Relaxed point defects in ZnPSeS2 (C2/m)

Each is one defect in a periodic cell, named by the atoms that it adds and removes. Nearby atoms may have rearranged, and its site needn't be the most stable one. Unless it was free, the lattice is the bulk crystal's, which may come from another functional.

P in place of one Zn atom (P11S20Se10Zn9, charge +1), relaxed in r2SCAN+rVV10:
50
Lattice="0 -10.396 0 8.1124 0 -6.6268 7.1598 -5.198 6.6109" pbc="T T T"
P 8.149 -5.201 -5.529
Se 9.094 -10.407 -4.954
S 9.14 -6.908 -5.035
S 9.13 -3.501 -5.028
Se 6.052 -5.205 -4.918
Se 11.188 -10.374 -1.766
Se 5.079 -10.39 -1.744
Se 8.152 -5.203 -1.723
S 8.12 -12.095 -1.62
S 1.984 -8.711 -1.578
S 8.13 -8.668 -1.606
S 5.082 -6.919 -1.56
S 11.223 -6.899 -1.636
S 5.08 -3.488 -1.584
S 11.198 -3.472 -1.603
S 2.025 -1.748 -1.583
P 2.987 -10.428 -1.12
P 9.092 -10.387 -1.135
P 6.052 -5.196 -1.1
P 12.139 -5.187 -1.112
P 15.259 -13.911 -0.019
Zn 6.114 -12.147 -0.018
Zn 12.171 -12.095 -0.043
Zn 6.123 -8.643 -0.013
Zn 12.196 -8.65 -0.033
Zn 9.128 -6.951 -0.013
Zn 3.077 -6.911 0.016
Zn 3.074 -3.45 0.002
Zn 9.134 -3.443 -0.036
P 3.126 -10.387 1.066
P 9.21 -10.386 1.061
P 6.173 -5.186 1.097
P 12.271 -5.228 1.074
S 13.284 -13.9 1.523
S 10.179 -12.105 1.53
S 10.18 -8.671 1.535
S 13.234 -6.937 1.548
S 4.048 -12.098 1.592
S 4.065 -8.675 1.563
S 7.138 -6.893 1.59
S 7.134 -3.465 1.562
Se 7.112 -10.387 1.687
Se 4.075 -5.171 1.725
Se 10.187 -5.172 1.709
Se 9.211 -10.41 4.9
Se 6.176 -5.199 4.927
S 6.121 -12.103 5.01
S 6.134 -8.7 5.012
P 7.115 -10.403 5.512
Zn 7.161 -7.037 6.604

P in place of one Zn atom (P11S20Se10Zn9, charge +3), relaxed in r2SCAN+rVV10:
50
Lattice="0 -10.396 0 8.1124 0 -6.6268 7.1598 -5.198 6.6109" pbc="T T T"
P 8.088 -5.232 -5.539
S 9.026 -7.053 -5.131
Se 9.045 -10.277 -4.994
S 9.152 -3.607 -4.998
Se 4.985 -10.358 -1.76
Se 11.188 -10.347 -1.778
S 11.281 -6.863 -1.703
Se 2.103 -5.245 -1.697
Se 8.18 -5.21 -1.707
S 8.121 -12.096 -1.649
S 8.112 -8.675 -1.633
S 5.109 -6.907 -1.574
S 5.112 -3.451 -1.567
S 11.19 -3.431 -1.605
S 1.862 -8.71 -1.472
S 1.972 -1.778 -1.511
P 2.937 -10.451 -1.065
P 9.078 -10.388 -1.145
P 6.071 -5.182 -1.087
P 12.142 -5.144 -1.149
Zn 12.138 -8.651 -0.059
P 15.259 -13.846 -0.026
Zn 6.165 -12.176 -0.006
Zn 12.06 -12.075 -0.047
Zn 6.163 -8.632 -0.008
Zn 15.262 -7.106 -0.015
Zn 9.093 -6.978 -0.029
Zn 3.201 -6.861 0.039
Zn 3.136 -3.445 -0.008
Zn 9.113 -3.425 -0.047
P 12.315 -5.248 1.034
P 9.191 -10.378 1.052
P 3.127 -10.344 1.115
P 6.193 -5.182 1.111
S 13.377 -13.898 1.454
S 10.161 -8.652 1.524
S 13.272 -6.976 1.482
S 10.144 -12.103 1.551
S 4.077 -8.629 1.563
S 7.146 -6.89 1.616
S 7.161 -3.471 1.589
S 3.984 -12.061 1.676
Se 7.08 -10.401 1.666
Se 13.161 -10.428 1.669
Se 10.263 -5.151 1.721
Se 4.082 -5.13 1.744
S 6.123 -8.8 4.956
Se 6.218 -5.087 4.956
S 6.227 -12.246 5.099
P 7.173 -10.43 5.504

P in place of one Zn atom (P11S20Se10Zn9, charge -1), loosely relaxed in r2SCAN+rVV10:
50
Lattice="0 -10.396 0 8.1124 0 -6.6268 7.1598 -5.198 6.6109" pbc="T T T"
P 8.031 -8.473 -6.386
Zn 7.926 -1.705 -6.446
P 8.204 -5.106 -5.58
S 6.509 -8.289 -5.112
S 9.363 -6.695 -5.074
S 9.143 -3.373 -5.107
Se 9.126 -10.338 -4.858
Se 6.125 -5.107 -4.939
Se 8.15 -5.188 -1.798
Se 5.175 -10.451 -1.684
Se 11.237 -10.427 -1.7
S 5.119 -6.921 -1.687
S 8.186 -12.131 -1.634
S 8.178 -8.711 -1.553
S 11.289 -6.861 -1.589
S 5.098 -3.498 -1.649
S 2.032 -1.693 -1.597
S 11.188 -3.506 -1.379
P 3.027 -10.392 -1.176
P 6.068 -5.207 -1.173
P 9.136 -10.456 -1.081
P 12.134 -5.19 -0.743
Zn 9.269 -7.072 -0.199
Zn 3.072 -6.953 -0.236
Zn 12.217 -8.626 -0.101
Zn 3.056 -3.394 -0.083
Zn 6.142 -12.2 -0.046
Zn 6.086 -8.644 -0.022
Zn 12.233 -12.141 0.074
Zn 9.158 -3.616 0.089
P 3.103 -10.366 1.031
P 6.107 -5.226 1.031
P 9.224 -10.504 1.119
S 4.05 -8.652 1.513
P 12.076 -5.306 1.499
S 7.075 -3.507 1.526
S 10.173 -12.235 1.593
S 4.044 -12.072 1.555
S 10.21 -8.844 1.609
S 13.077 -7.136 1.59
S 6.961 -6.954 1.577
Se 9.839 -5.55 1.613
Se 4.006 -5.171 1.592
Se 7.111 -10.461 1.683
S 9.353 -13.897 4.807
Se 9.206 -10.349 4.815
S 6.138 -12.032 4.975
S 6.178 -8.628 4.959
Se 6.118 -5.137 5.165
P 7.116 -10.338 5.457

P in place of one Zn atom (P11S20Se10Zn9, charge -3), loosely relaxed in r2SCAN+rVV10:
50
Lattice="0 -10.396 0 8.1124 0 -6.6268 7.1598 -5.198 6.6109" pbc="T T T"
P 8.561 -8.518 -6.139
P 8.022 -5.204 -5.283
S 8.908 -3.298 -5.077
S 6.957 -8.162 -4.918
Se 9.208 -10.432 -4.822
Se 11.155 -10.404 -1.789
Se 8.08 -5.21 -1.787
Se 5.215 -10.457 -1.682
S 5.02 -3.516 -1.653
S 8.158 -12.157 -1.576
S 8.122 -8.732 -1.553
S 5.126 -6.941 -1.649
S 11.157 -6.827 -1.6
S 2.06 -1.649 -1.639
S 11.286 -3.397 -1.307
P 3.061 -10.379 -1.229
P 9.128 -10.456 -1.078
P 6.008 -5.164 -1.136
Zn 2.909 -6.984 -0.89
P 12.146 -5.19 -0.81
Zn 12.17 -8.588 -0.177
Zn 9.205 -7.077 -0.163
Zn 6.048 -12.203 0.026
Zn 6.095 -8.63 0.003
Zn 12.745 -12.32 0.07
Zn 9.186 -3.473 0.071
Zn 2.76 -3.41 0.11
Zn 14.885 -6.921 0.202
P 3.202 -10.396 1.044
P 9.176 -10.485 1.125
S 1.919 -7.23 1.12
P 6.032 -5.177 1.079
P 12.068 -5.153 1.407
S 3.971 -12.225 1.466
Se 12.929 -10.237 1.499
Se 9.856 -5.448 1.547
S 7.083 -3.479 1.502
S 10.032 -8.743 1.6
S 6.952 -6.894 1.586
S 10.109 -12.176 1.669
Se 7.063 -10.42 1.685
S 12.952 -7.009 1.658
S 4.37 -8.977 1.775
Se 4.01 -5.069 1.773
S 9.419 -14.014 4.424
Se 9.087 -10.121 4.849
S 6.212 -11.996 4.919
S 6.127 -8.607 5.049
Se 6.071 -5.238 5.108
P 7.025 -10.332 5.678

P in place of one Zn atom (P11S20Se10Zn9, charge -2, atomic moments summing to 0.7 μB), loosely relaxed in r2SCAN+rVV10:
50
Lattice="0 -10.396 0 8.1124 0 -6.6268 7.1598 -5.198 6.6109" pbc="T T T"
P 8.383 -8.476 -6.057
P 8.067 -5.165 -5.479
S 9.024 -3.375 -5.125
Se 9.2 -10.394 -4.831
S 6.809 -8.155 -4.847
Se 11.169 -10.415 -1.768
Se 8.076 -5.226 -1.791
Se 5.193 -10.462 -1.711
S 8.166 -12.157 -1.587
S 5.084 -6.943 -1.61
S 11.139 -6.824 -1.606
S 5.025 -3.513 -1.626
S 2.064 -1.7 -1.62
S 8.132 -8.725 -1.546
S 11.267 -3.424 -1.303
P 3.053 -10.416 -1.205
P 9.125 -10.454 -1.073
P 6.012 -5.185 -1.125
P 12.143 -5.209 -0.802
Zn 2.897 -6.976 -0.7
Zn 12.172 -8.58 -0.227
Zn 9.184 -7.068 -0.112
Zn 6.108 -12.194 -0.005
Zn 6.108 -8.659 -0.005
Zn 2.952 -3.424 0.002
Zn 12.658 -12.298 0.054
Zn 14.947 -6.95 0.15
Zn 9.204 -3.49 0.099
P 3.192 -10.391 1.026
P 9.193 -10.485 1.13
P 6.073 -5.185 1.086
S 1.717 -7.048 1.297
P 12.1 -5.22 1.413
S 4.01 -12.164 1.527
Se 13.031 -10.241 1.511
S 7.115 -3.483 1.505
S 4.22 -8.801 1.619
S 10.102 -8.771 1.601
S 12.993 -7.086 1.602
S 6.97 -6.913 1.592
Se 9.886 -5.457 1.603
S 10.124 -12.177 1.671
Se 7.072 -10.43 1.684
Se 4.039 -5.048 1.759
S 9.319 -14.01 4.626
Se 9.114 -10.203 4.78
S 6.165 -12.012 4.899
S 6.138 -8.595 4.973
Se 6.077 -5.216 5.117
P 7.037 -10.33 5.524

P in place of one Se atom (P11S20Se9Zn10, charge +1, atomic moments summing to 1.1 μB), loosely relaxed in r2SCAN+rVV10:
50
Lattice="0 -10.396 0 8.1124 0 -6.6268 7.1598 -5.198 6.6109" pbc="T T T"
P 8.154 -5.207 -5.527
S 9.154 -3.491 -5.054
P 9.126 -10.398 -5.04
S 9.156 -6.906 -5.03
Se 6.058 -5.198 -4.919
Se 11.183 -10.422 -1.778
Se 5.087 -10.413 -1.706
Se 8.155 -5.228 -1.734
S 8.129 -12.134 -1.604
S 8.131 -8.708 -1.632
S 5.089 -6.934 -1.568
S 11.209 -6.938 -1.578
S 5.089 -3.5 -1.574
S 11.209 -3.51 -1.608
S 2.029 -8.69 -1.55
S 2.022 -1.727 -1.545
P 3.005 -10.407 -1.087
P 9.092 -10.415 -1.139
P 6.058 -5.216 -1.104
P 12.166 -5.218 -1.106
Zn 15.227 -7.044 -0.055
Zn 6.129 -12.182 0.009
Zn 12.191 -12.15 -0.019
Zn 12.204 -8.665 -0.021
Zn 6.133 -8.64 -0.001
Zn 9.158 -6.954 -0.019
Zn 3.08 -6.937 0.013
Zn 3.087 -3.464 0.008
Zn 9.173 -3.475 -0.046
P 3.124 -10.401 1.105
P 9.214 -10.406 1.059
P 6.176 -5.207 1.093
P 12.292 -5.203 1.096
S 10.181 -12.119 1.541
S 10.182 -8.688 1.531
S 13.269 -13.882 1.555
S 4.053 -12.124 1.61
S 4.048 -8.674 1.603
S 7.14 -6.922 1.572
S 13.27 -6.906 1.584
S 7.148 -3.493 1.561
Se 7.113 -10.4 1.689
Se 4.084 -5.2 1.731
Se 10.195 -5.2 1.705
Se 9.211 -10.408 4.902
Se 6.167 -5.223 4.921
S 6.127 -12.115 5.023
S 6.13 -8.709 5.018
P 7.118 -10.412 5.512
Zn 7.125 -13.787 6.564

P in place of one Se atom (P11S20Se9Zn10, charge -3), relaxed in r2SCAN+rVV10:
50
Lattice="0 -10.396 0 8.1124 0 -6.6268 7.1598 -5.198 6.6109" pbc="T T T"
Zn 8.268 -8.782 -6.465
P 8.207 -5.219 -5.379
P 9.111 -10.44 -4.949
S 9.179 -6.933 -4.911
S 9.178 -3.514 -4.9
Se 6.128 -5.218 -4.786
Se 5.082 -10.387 -1.773
P 9.051 -10.373 -1.66
Se 11.647 -10.443 -1.684
S 11.186 -6.929 -1.665
S 11.19 -3.512 -1.667
S 2.047 -1.722 -1.652
S 2.029 -8.703 -1.628
Se 2.12 -5.205 -1.586
Se 8.102 -5.196 -1.638
S 7.95 -12.268 -1.546
S 7.86 -8.511 -1.503
S 4.998 -6.864 -1.524
S 5.023 -3.506 -1.517
P 3.005 -10.41 -1.157
P 12.142 -5.22 -1.185
P 6.003 -5.197 -1.02
Zn 12.236 -12.147 -0.072
Zn 12.226 -8.691 -0.093
Zn 9.091 -7.046 -0.07
Zn 9.111 -3.366 -0.061
Zn 6.122 -12.101 -0.015
Zn 6.079 -8.706 0.033
Zn 3.033 -6.981 0.087
Zn 3.043 -3.437 0.083
Zn 0.152 -1.676 0.132
P 9.223 -10.396 0.643
P 12.22 -5.216 1.014
P 2.983 -10.42 1.058
P 6.148 -5.202 1.182
S 10.172 -12.068 1.372
S 10.174 -8.728 1.369
S 13.178 -13.895 1.507
S 4.073 -12.1 1.508
S 4.056 -8.722 1.519
S 13.158 -6.933 1.522
Se 7.211 -10.415 1.602
Se 10.121 -5.2 1.613
S 7.086 -6.906 1.669
S 7.094 -3.499 1.665
Se 4.05 -5.201 1.78
Se 6.134 -5.216 4.894
S 6.358 -12.178 5.153
S 6.34 -8.641 5.172
P 7.192 -10.414 5.657

P in place of one Se atom (P11S20Se9Zn10, charge -2, atomic moments summing to 0.6 μB), relaxed in r2SCAN+rVV10:
50
Lattice="0 -10.396 0 8.1124 0 -6.6268 7.1598 -5.198 6.6109" pbc="T T T"
Zn 8.259 -1.666 -6.466
Zn 8.246 -8.797 -6.444
P 8.196 -5.216 -5.42
P 9.121 -10.43 -4.914
S 9.159 -6.927 -4.941
S 9.164 -3.514 -4.926
Se 6.098 -5.211 -4.844
Se 5.081 -10.397 -1.762
Se 11.465 -10.421 -1.723
Se 8.12 -5.203 -1.685
S 8.021 -12.214 -1.577
S 2.021 -8.701 -1.611
S 7.991 -8.59 -1.565
S 5.037 -6.893 -1.561
S 11.188 -6.921 -1.64
Se 2.092 -5.208 -1.619
S 5.048 -3.507 -1.558
S 11.192 -3.504 -1.642
S 2.039 -1.727 -1.626
P 9.082 -10.398 -1.452
P 12.158 -5.212 -1.163
P 2.993 -10.409 -1.133
P 6.021 -5.206 -1.065
Zn 12.237 -12.144 -0.064
Zn 12.236 -8.674 -0.084
Zn 9.121 -7.004 -0.056
Zn 9.133 -3.409 -0.05
Zn 6.095 -12.123 -0.03
Zn 6.087 -8.686 -0.012
Zn 3.03 -6.982 0.068
Zn 3.041 -3.433 0.068
P 9.226 -10.402 0.804
P 12.235 -5.21 1.037
P 2.99 -10.413 1.077
P 6.154 -5.205 1.134
S 10.182 -12.088 1.43
S 10.184 -8.715 1.425
S 13.183 -13.887 1.53
S 4.076 -12.102 1.515
S 4.07 -8.713 1.511
S 13.175 -6.93 1.531
Se 7.178 -10.41 1.614
S 7.107 -6.914 1.608
Se 10.135 -5.201 1.64
S 7.109 -3.497 1.609
Se 4.062 -5.204 1.752
Se 6.143 -5.218 4.898
S 6.271 -12.155 5.128
S 6.274 -8.655 5.136
P 7.158 -10.41 5.617

P in place of one S atom (P11S19Se10Zn10, charge +1), loosely relaxed in r2SCAN+rVV10:
50
Lattice="0 -10.396 0 8.1124 0 -6.6268 7.1598 -5.198 6.6109" pbc="T T T"
P 8.441 -5.106 -5.482
S 9.13 -3.216 -5.142
Se 9.061 -10.044 -5.031
Se 6.358 -5.36 -4.772
Se 11.195 -10.472 -1.66
Se 5.121 -10.419 -1.733
S 11.142 -6.985 -1.58
S 5.066 -6.935 -1.58
Se 8.09 -5.231 -1.588
S 11.198 -3.512 -1.585
S 2.005 -1.656 -1.623
S 8.111 -12.163 -1.516
S 8.134 -8.729 -1.506
S 5.046 -3.488 -1.523
P 3.022 -10.375 -1.164
P 12.075 -5.267 -1.094
P 9.099 -10.458 -1.038
P 5.976 -5.209 -1.022
Zn 2.87 -6.912 -0.633
Zn 15.08 -6.986 -0.071
Zn 3 -3.274 -0.053
Zn 6.1 -8.712 0.011
Zn 9.197 -7.041 0.004
Zn 9.25 -3.446 -0.037
Zn 6.085 -12.152 0.06
Zn 12.263 -12.189 0.116
Zn 12.202 -8.785 0.096
P 3.086 -10.252 1.051
P 12.203 -5.258 1.1
P 9.213 -10.468 1.156
P 6.02 -5.279 1.174
S 13.187 -13.972 1.591
S 10.201 -12.177 1.621
S 3.976 -11.997 1.574
S 10.217 -8.767 1.624
S 4.198 -8.677 1.596
S 13.171 -6.974 1.587
P 2.055 -6.618 1.575
S 6.988 -6.953 1.676
Se 10.073 -5.264 1.664
S 6.836 -3.541 1.735
Se 7.112 -10.461 1.762
Se 3.795 -4.987 1.898
S 9.184 -13.939 4.739
Se 9.131 -10.201 4.705
Se 6.05 -5.351 4.834
S 6.017 -8.791 5.079
S 6.182 -12.161 5.171
P 7.14 -10.396 5.572
Zn 7.224 -14.043 6.215

P in place of one S atom (P11S19Se10Zn10, charge +3), loosely relaxed in r2SCAN+rVV10:
50
Lattice="0 -10.396 0 8.1124 0 -6.6268 7.1598 -5.198 6.6109" pbc="T T T"
P 8.194 -4.871 -5.245
Se 9.07 -10.126 -5.031
S 9.219 -3.232 -4.872
Se 6.064 -5.176 -4.673
P 7.775 -6.495 -3.803
Se 8.136 -5.195 -1.894
S 5.192 -6.948 -1.789
S 11.071 -6.896 -1.796
Se 11.26 -10.454 -1.692
Se 5.167 -10.432 -1.724
S 5.075 -3.459 -1.695
S 11.134 -3.515 -1.675
S 2.023 -1.754 -1.58
S 8.218 -12.203 -1.469
S 8.15 -8.785 -1.502
Se 2.056 -5.256 -1.542
P 3.044 -10.445 -1.182
P 5.977 -5.183 -1.217
P 12.109 -5.23 -1.246
P 9.167 -10.472 -1.026
Zn 12.086 -8.484 -0.322
Zn 3.296 -7.107 -0.321
Zn 12.135 -12.331 -0.095
Zn 3.193 -3.371 -0.051
Zn 6.13 -12.116 0.027
Zn 9.207 -7.107 0.042
Zn 0.015 -1.664 0.011
Zn 6.142 -8.811 0.121
Zn 9.319 -3.283 0.241
P 3.093 -10.328 1.021
P 12.228 -5.275 0.961
P 6.156 -5.228 0.978
P 9.275 -10.411 1.176
S 13.183 -7.008 1.406
S 13.196 -13.997 1.484
S 4.035 -8.582 1.468
S 7.122 -6.94 1.465
S 7.116 -3.508 1.475
S 4.049 -12.014 1.601
S 10.301 -8.72 1.59
Se 10.122 -5.276 1.586
Se 4.054 -5.2 1.57
S 10.328 -12.082 1.696
Se 7.188 -10.456 1.841
Se 6.081 -5.345 4.692
S 9.274 -13.943 4.821
S 6.218 -8.787 5.168
S 6.192 -12.171 5.346
P 7.172 -10.453 5.799
Zn 7.252 -14.13 6.191

P in place of one S atom (P11S19Se10Zn10, charge -1), relaxed in r2SCAN+rVV10:
50
Lattice="0 -10.396 0 8.1124 0 -6.6268 7.1598 -5.198 6.6109" pbc="T T T"
Zn 8.121 -8.505 -6.573
P 8.196 -5.267 -5.555
S 9.119 -3.489 -5.11
P 9.149 -7.025 -5.001
Se 9.159 -10.468 -4.906
Se 5.098 -10.436 -1.733
Se 11.19 -10.401 -1.737
Se 8.125 -5.227 -1.729
S 8.133 -12.122 -1.587
S 2.054 -8.715 -1.631
S 8.128 -8.69 -1.587
S 11.214 -6.9 -1.575
S 5.078 -3.512 -1.58
S 2.034 -1.734 -1.609
S 5.019 -6.915 -1.532
S 11.195 -3.479 -1.548
P 2.991 -10.416 -1.123
P 9.1 -10.404 -1.116
P 6.03 -5.223 -1.088
P 12.17 -5.189 -1.066
Zn 6.09 -12.15 -0.007
Zn 12.252 -12.136 0.019
Zn 6.065 -8.661 -0.04
Zn 12.247 -8.648 -0.02
Zn 9.148 -6.953 -0.012
Zn 3.016 -3.487 -0.013
Zn 9.156 -3.466 -0.011
Zn 0.01 -1.767 0.003
Zn 2.888 -6.935 0.114
P 3.123 -10.435 1.077
P 9.213 -10.404 1.08
P 6.161 -5.202 1.109
P 12.251 -5.196 1.132
S 4.092 -12.158 1.536
S 10.174 -8.686 1.548
S 13.2 -13.889 1.63
S 10.181 -12.111 1.563
Se 13.222 -10.37 1.65
S 4.123 -8.754 1.577
S 7.119 -6.924 1.572
S 13.224 -6.904 1.596
S 7.151 -3.487 1.553
Se 7.118 -10.389 1.691
Se 10.137 -5.221 1.702
Se 4.083 -5.194 1.752
Se 9.176 -10.391 4.855
S 6.083 -12.061 4.956
S 6.12 -8.647 5.02
Se 6.168 -5.133 4.983
P 7.078 -10.378 5.48

P in place of one S atom (P11S19Se10Zn10, charge -3), loosely relaxed in r2SCAN+rVV10:
50
Lattice="0 -10.396 0 8.1124 0 -6.6268 7.1598 -5.198 6.6109" pbc="T T T"
Zn 8.117 -8.549 -6.514
P 8.192 -5.259 -5.555
S 9.15 -3.525 -5.101
P 9.083 -7.049 -4.968
Se 9.147 -10.491 -4.867
S 6.051 -8.694 -4.909
Se 6.06 -5.182 -4.948
S 8.113 -11.979 -1.686
Se 5.077 -10.514 -1.679
Se 11.159 -10.325 -1.741
S 8.099 -8.554 -1.607
S 11.327 -6.862 -1.57
Se 8.487 -4.885 -1.643
S 5.046 -3.596 -1.647
S 11.427 -3.407 -1.575
S 2.088 -1.857 -1.528
P 6.036 -5.452 -1.449
P 9.051 -10.292 -1.169
S 4.477 -7.122 -1.179
P 2.951 -10.466 -1.095
P 12.26 -5.147 -1.03
Zn 9.132 -6.743 -0.183
Zn 6.005 -12.308 -0.104
Zn 5.94 -8.615 -0.065
Zn 3.128 -3.616 -0.1
Zn 12.284 -12.123 0.016
Zn 12.206 -8.619 0.026
Zn 0.079 -1.786 -0.005
Zn 9.132 -3.365 0.07
Zn 2.963 -6.878 0.504
P 6.199 -5.254 0.794
P 9.172 -10.353 1.025
P 3.115 -10.471 1.128
P 12.273 -5.196 1.172
S 7.086 -3.498 1.424
S 10.168 -12.088 1.477
S 10.158 -8.673 1.536
S 7.172 -6.906 1.454
S 4.05 -12.204 1.558
S 13.253 -6.911 1.61
Se 7.101 -10.394 1.657
S 4.141 -8.872 1.769
Se 10.191 -5.252 1.762
Se 4.211 -5.109 1.763
Se 9.12 -10.43 4.815
S 9.045 -14.129 4.881
S 6.041 -11.997 4.959
S 6.089 -8.612 5.077
Se 6.283 -5.103 5.052
P 7.076 -10.346 5.476

P in place of one S atom (P11S19Se10Zn10, charge +2, atomic moments summing to 0.5 μB), relaxed in r2SCAN+rVV10:
50
Lattice="0 -10.396 0 8.1124 0 -6.6268 7.1598 -5.198 6.6109" pbc="T T T"
P 8.227 -4.94 -5.346
Se 9.06 -10.145 -5.054
S 9.204 -3.267 -4.93
Se 6.15 -5.359 -4.653
P 8.012 -6.682 -4.151
S 11.092 -6.885 -1.785
Se 5.163 -10.401 -1.72
Se 11.248 -10.443 -1.697
S 5.24 -6.91 -1.714
S 11.184 -3.497 -1.667
Se 2.052 -5.237 -1.606
Se 8.21 -5.129 -1.633
S 5.126 -3.448 -1.62
S 2.043 -1.734 -1.592
S 8.19 -12.147 -1.532
S 8.156 -8.73 -1.504
P 3.049 -10.421 -1.175
P 12.12 -5.222 -1.226
P 9.148 -10.44 -1.052
P 6.08 -5.16 -1.122
Zn 12.054 -8.49 -0.301
Zn 3.324 -7.033 -0.299
Zn 12.119 -12.32 -0.04
Zn 6.131 -12.13 0.006
Zn 9.139 -7.005 0.021
Zn 3.177 -3.375 -0.048
Zn 0 -1.701 0.001
Zn 6.147 -8.74 0.101
Zn 9.136 -3.401 0.162
P 3.09 -10.324 1.026
P 12.221 -5.3 0.979
P 9.264 -10.427 1.146
P 6.124 -5.216 1.077
S 13.186 -7.041 1.408
S 13.212 -14.026 1.49
S 4.026 -8.581 1.481
S 10.242 -12.151 1.629
S 4.03 -12.012 1.607
S 10.295 -8.751 1.585
S 7.094 -6.929 1.568
Se 3.994 -5.202 1.6
S 7.047 -3.487 1.608
Se 10.14 -5.293 1.652
Se 7.166 -10.445 1.791
Se 6.099 -5.347 4.727
S 9.287 -13.902 4.852
S 6.193 -8.765 5.103
S 6.166 -12.156 5.282
P 7.151 -10.432 5.71
Zn 7.251 -14.08 6.186

P in place of one S atom (P11S19Se10Zn10, charge -2, atomic moments summing to 0.6 μB), relaxed in r2SCAN+rVV10:
50
Lattice="0 -10.396 0 8.1124 0 -6.6268 7.1598 -5.198 6.6109" pbc="T T T"
Zn 8.119 -8.52 -6.551
P 8.207 -5.272 -5.557
S 9.145 -3.514 -5.097
P 9.145 -7.043 -5.006
Se 9.146 -10.479 -4.881
S 6.05 -8.697 -4.936
Se 6.078 -5.193 -4.934
Se 5.075 -10.481 -1.689
Se 11.175 -10.363 -1.74
Se 8.37 -5.106 -1.699
S 8.121 -12.075 -1.64
S 8.111 -8.643 -1.609
S 11.297 -6.882 -1.575
S 4.994 -3.504 -1.581
S 2.029 -1.78 -1.562
S 11.298 -3.44 -1.541
S 4.715 -7.013 -1.355
P 5.979 -5.294 -1.308
P 9.073 -10.372 -1.156
P 2.955 -10.434 -1.097
P 12.221 -5.167 -1.037
Zn 6.03 -8.643 -0.083
Zn 9.152 -6.869 -0.103
Zn 6.033 -12.218 -0.009
Zn 12.274 -12.125 0.016
Zn 12.236 -8.644 0.02
Zn 3.029 -3.548 -0.04
Zn 9.162 -3.452 -0.014
Zn 0.035 -1.783 0.007
Zn 2.987 -6.884 0.319
P 6.179 -5.214 0.923
P 9.196 -10.39 1.04
P 3.111 -10.447 1.112
P 12.271 -5.202 1.164
S 10.174 -12.107 1.511
S 10.165 -8.682 1.52
S 7.135 -6.908 1.488
S 7.144 -3.497 1.465
S 4.054 -12.174 1.567
S 13.249 -6.913 1.617
Se 7.109 -10.389 1.663
S 4.136 -8.801 1.659
Se 10.173 -5.242 1.737
Se 4.161 -5.134 1.773
Se 9.129 -10.393 4.811
S 9.147 -13.988 4.961
S 6.057 -12.03 4.959
Se 6.224 -5.112 5.025
S 6.084 -8.634 5.058
P 7.074 -10.362 5.477

Se in place of one Zn atom (P10S20Se11Zn9, charge -2), loosely relaxed in r2SCAN+rVV10:
50
Lattice="0 -10.396 0 8.1124 0 -6.6268 7.1598 -5.198 6.6109" pbc="T T T"
Zn 8.124 -1.476 -6.524
P 8.211 -5.186 -5.591
S 9.098 -3.368 -5.227
Se 9.153 -10.274 -4.866
S 9.34 -6.642 -4.829
Se 6.14 -4.918 -4.845
S 6.069 -8.926 -4.483
Se 8.154 -5.232 -1.754
S 11.056 -3.715 -1.766
Se 11.274 -10.5 -1.692
Se 2.158 -5.219 -1.669
S 8.186 -12.131 -1.568
Se 5.147 -10.484 -1.628
S 2.102 -8.714 -1.63
S 8.207 -8.715 -1.577
S 5.084 -6.93 -1.603
S 5.123 -3.506 -1.581
S 2.053 -1.697 -1.579
S 11.18 -7 -1.423
P 3.015 -10.395 -1.086
P 9.155 -10.424 -1.085
P 6.068 -5.235 -1.125
P 12.19 -5.221 -1.092
Zn 12.5 -8.58 -0.214
Zn 9.241 -3.53 -0.092
Se 13.922 -13.12 -0.032
Zn 6.068 -8.628 -0.05
Zn 2.847 -7.113 0.019
Zn 9.214 -6.976 0.038
Zn 3.037 -3.452 0.023
Zn 6.091 -12.197 0.054
Zn 12.046 -11.765 0.307
P 3.086 -10.404 1.117
P 9.218 -10.389 1.118
P 6.167 -5.219 1.065
P 12.284 -5.213 1.184
S 7.138 -6.942 1.527
S 7.186 -3.524 1.52
S 4.077 -12.126 1.583
S 10.142 -12.144 1.616
S 4.09 -8.692 1.576
S 10.199 -8.735 1.637
S 13.19 -6.975 1.568
Se 7.118 -10.384 1.673
Se 4.086 -5.24 1.691
Se 10.144 -5.217 1.693
S 6.274 -11.995 4.512
Se 6.08 -5.493 4.75
S 6.308 -8.647 4.927
P 7.17 -10.422 5.378

Se in place of one Zn atom (P10S20Se11Zn9, charge -4), loosely relaxed in r2SCAN+rVV10:
50
Lattice="0 -10.396 0 8.1124 0 -6.6268 7.1598 -5.198 6.6109" pbc="T T T"
P 8.237 -5.018 -5.275
Se 9.116 -10.372 -5.058
S 8.968 -3.119 -5.04
Se 6.046 -5.197 -4.883
S 9.349 -6.172 -4.14
Se 5.299 -10.586 -1.651
Se 11.195 -10.484 -1.743
Se 2.055 -5.078 -1.67
S 2.123 -1.761 -1.726
S 8.162 -12.158 -1.557
S 11.235 -7.02 -1.572
Se 8.058 -5.171 -1.617
S 11.143 -3.578 -1.583
S 8.065 -8.7 -1.543
S 5.086 -6.973 -1.522
S 5.013 -3.587 -1.521
P 3.123 -10.45 -1.343
P 9.095 -10.413 -1.114
P 12.18 -5.261 -1.119
P 5.991 -5.244 -0.978
Zn 12.486 -8.752 -0.17
Zn 2.925 -7.077 -0.2
Se 0.59 -7.749 -0.138
Zn 9.236 -7.048 -0.136
Zn 12.495 -12.327 -0.025
Zn 6.074 -8.706 0.041
Zn 9.184 -3.452 0.032
Zn 6.053 -12.251 0.068
Zn 2.841 -3.471 0.176
P 3.033 -10.409 0.91
P 9.192 -10.426 1.082
P 12.188 -5.246 1.091
P 6.046 -5.227 1.197
S 4.016 -12.122 1.482
S 10.193 -12.118 1.545
S 4.057 -8.748 1.466
S 10.16 -8.736 1.535
S 7.043 -6.928 1.643
S 13.136 -6.906 1.63
Se 10.031 -5.343 1.556
S 7.049 -3.499 1.628
S 13.054 -13.938 1.668
Se 7.117 -10.437 1.756
Se 3.9 -5.318 1.751
S 9.689 -14.055 4.334
S 5.645 -11.687 4.687
Se 6.097 -5.135 4.853
S 6.305 -8.716 5.174
P 7.22 -10.859 5.774
Zn 7.181 -6.9 6.348
